Relaxed surfaces of SiSH2 (Amm2)

Miller indices refer to the conventional cell with roughly a = 3.4 Å, b = 7.8 Å, c = 4.6 Å. A slab's termination, or an adsorbate's site, needn't be the most stable one. Unless it was free, the lattice is the bulk crystal's, which may come from another functional.

A (140) slab (28 H, 14 S and 14 Si atoms), relaxed in r2SCAN+rVV10 with the first 18 atoms held:
56
Lattice="8.0771 0 0 2.7863 9.0696 0 0 0 26.0316" pbc="T T F"
Si 2.907 4.088 11.312
Si 4.3 8.622 11.312
H 6.465 3.875 11.973
H 7.858 8.41 11.973
S 3.864 2.373 12.164
S 5.257 6.908 12.164
H 1.162 0.542 12.355
H 2.555 5.077 12.355
Si 5.618 3.255 13.016
Si 7.011 7.789 13.016
H 1.099 3.042 13.677
H 2.492 7.577 13.677
S 6.575 1.54 13.868
S 7.968 6.075 13.868
H 5.266 4.243 14.059
H 6.66 8.778 14.059
Si 8.33 2.421 14.72
Si 9.723 6.956 14.72
H 6.193 4.09 5.878
H 5.651 0.175 6.044
S 6.738 6.899 6.047
H 8.509 4.542 6.546
Si 7.086 4.901 6.734
H 9.59 7.296 6.935
Si 8.313 8.049 6.908
H 7.606 0.847 8.404
S 6.488 4.481 8.744
H 9.195 5.692 8.738
S 7.736 8.633 8.887
Si 6.834 0.321 9.557
Si 8.306 5.034 9.72
H 2.359 0.183 10.275
H 3.77 4.709 10.284
S 1.159 3.231 10.418
S 2.558 7.731 10.454
H 6.567 1.381 10.551
H 8.004 5.914 10.863
H 5.14 6.788 15.171
H 3.787 2.234 15.479
S 1.196 0.708 15.579
S 2.611 5.263 15.61
H 9.369 7.956 15.75
H 7.973 3.416 15.756
Si 4.389 6.233 16.312
Si 2.969 1.51 16.474
S 6.884 8.895 17.15
S 5.579 4.759 17.299
H 4.021 7.282 17.288
H 2.625 2.383 17.624
Si 6.068 8.741 19.126
H 4.59 8.839 19.089
Si 5.307 5.448 19.305
H 3.928 5.954 19.482
H 3.847 0.731 19.99
S 6.716 6.905 19.995
H 5.583 4.279 20.167

A (013) slab (14 H, 7 S and 7 Si atoms), relaxed in r2SCAN+rVV10 with the first 11 atoms held:
28
Lattice="3.3092 0 0 0 12.1619 0 0 0 25.4211" pbc="T T F"
S 1.655 2.25 10.806
Si 0 10.315 11.025
H 0 4.923 11.513
H 0 7.31 11.988
S 1.655 10.05 12.357
Si 0 5.952 12.576
H 0 0.561 13.064
H 0 2.948 13.539
S 1.655 5.687 13.908
Si 0 1.59 14.127
H 0 8.36 14.615
H 0 5.862 6.79
H 0 8.215 7.323
Si 0 6.848 7.901
H 0 1.343 8.455
H 0 3.732 8.761
S 1.655 6.543 9.213
Si 0 2.428 9.471
H 0 9.299 9.94
H 0 11.66 10.399
H 0 10.725 15.048
S 1.655 1.317 15.447
Si 0 9.388 15.689
H 0 4.014 16.146
H 0 6.367 16.656
S 1.655 9.148 17.013
Si 0 5.007 17.249
S 1.655 4.717 18.563

A (001) slab (14 H, 7 S and 7 Si atoms), relaxed in r2SCAN+rVV10 with the first 15 atoms held:
28
Lattice="3.3092 0 0 0 7.9523 0 0 0 30.1521" pbc="T T F"
S 1.655 3.976 11.432
H 0 1.217 11.604
H 0 6.735 11.604
Si 0 0 12.446
S 1.655 0 13.804
H 0 2.759 13.976
H 0 5.193 13.976
Si 0 3.976 14.818
S 1.655 3.976 16.176
H 0 1.217 16.348
H 0 6.735 16.348
Si 0 0 17.19
S 1.655 0 18.548
H 0 2.759 18.72
H 0 5.193 18.72
H 0 1.206 6.826
H 0 6.746 6.826
Si 0 0 7.692
S 1.655 0 9.038
H 0 2.774 9.214
H 0 5.178 9.214
Si 0 3.976 10.087
Si 0 3.976 19.581
S 1.655 3.976 20.928
H 0 1.203 21.083
H 0 6.749 21.083
Si 0 0 21.952
S 1.655 0 23.297
